Relaxed surfaces of C9Si9F (P-3m1)

Miller indices refer to the conventional cell with roughly a = 3.1 Å, c = 48.6 Å. A slab's termination, or an adsorbate's site, needn't be the most stable one. Unless it was free, the lattice is the bulk crystal's, which may come from another functional.

A (0001) slab (18 C, 2 F and 18 Si atoms), relaxed in r2SCAN+rVV10:
38
Lattice="3.075 0 0 -1.5375 2.663 0 0 0 60.0098" pbc="T T F"
F 0 1.775 6.863
Si 0 1.775 8.444
C 0 0 9.046
Si 0 0 10.936
C 1.538 0.888 11.566
Si 1.538 0.888 13.45
C 0 1.775 14.076
Si 0 1.775 15.966
C 1.538 0.888 16.6
Si 1.538 0.888 18.483
C 0 0 19.109
Si 0 0 20.999
C 1.538 0.888 21.633
Si 1.538 0.888 23.516
C 0 1.775 24.143
Si 0 1.775 26.032
C 1.538 0.888 26.665
Si 1.538 0.888 28.547
C 0 0 29.192
C 0 0 30.818
Si 0 1.775 31.463
C 0 1.775 33.345
Si 1.538 0.888 33.977
C 1.538 0.888 35.867
Si 0 1.775 36.494
C 0 1.775 38.377
Si 0 0 39.011
C 0 0 40.9
Si 0 1.775 41.527
C 0 1.775 43.41
Si 1.538 0.888 44.044
C 1.538 0.888 45.933
Si 0 1.775 46.56
C 0 1.775 48.444
Si 0 0 49.073
C 0 0 50.964
Si 1.538 0.888 51.566
F 1.538 0.888 53.147

A (0001) slab (36 C, 4 F and 36 Si atoms), relaxed in r2SCAN+rVV10 with the first 40 atoms held:
76
Lattice="3.075 0 0 -1.5375 2.663 0 0 0 108.5769" pbc="T T F"
C 0 0 29.192
C 0 0 30.818
Si 0 1.775 31.463
C 0 1.775 33.345
Si 1.538 0.888 33.978
C 1.538 0.888 35.868
Si 0 1.775 36.495
C 0 1.775 38.378
Si 0 0 39.012
C 0 0 40.902
Si 0 1.775 41.529
C 0 1.775 43.412
Si 1.538 0.888 44.046
C 1.538 0.888 45.936
Si 0 1.775 46.563
C 0 1.775 48.447
Si 0 0 49.077
C 0 0 50.967
Si 1.538 0.888 51.569
F 1.538 0.888 53.15
F 0 1.775 55.427
Si 0 1.775 57.008
C 0 0 57.61
Si 0 0 59.5
C 1.538 0.888 60.13
Si 1.538 0.888 62.014
C 0 1.775 62.641
Si 0 1.775 64.531
C 1.538 0.888 65.165
Si 1.538 0.888 67.048
C 0 0 67.675
Si 0 0 69.564
C 1.538 0.888 70.199
Si 1.538 0.888 72.082
C 0 1.775 72.709
Si 0 1.775 74.599
C 1.538 0.888 75.231
Si 1.538 0.888 77.114
C 0 0 77.759
C 0 0 79.385
F 0 1.775 6.863
Si 0 1.775 8.444
C 0 0 9.046
Si 0 0 10.936
C 1.538 0.888 11.566
Si 1.538 0.888 13.45
C 0 1.775 14.076
Si 0 1.775 15.966
C 1.538 0.888 16.6
Si 1.538 0.888 18.483
C 0 0 19.109
Si 0 0 20.999
C 1.538 0.888 21.633
Si 1.538 0.888 23.516
C 0 1.775 24.143
Si 0 1.775 26.032
C 1.538 0.888 26.665
Si 1.538 0.888 28.547
Si 0 1.775 80.03
C 0 1.775 81.912
Si 1.538 0.888 82.545
C 1.538 0.888 84.434
Si 0 1.775 85.061
C 0 1.775 86.944
Si 0 0 87.578
C 0 0 89.468
Si 0 1.775 90.094
C 0 1.775 91.977
Si 1.538 0.888 92.611
C 1.538 0.888 94.501
Si 0 1.775 95.127
C 0 1.775 97.011
Si 0 0 97.641
C 0 0 99.531
Si 1.538 0.888 100.133
F 1.538 0.888 101.714
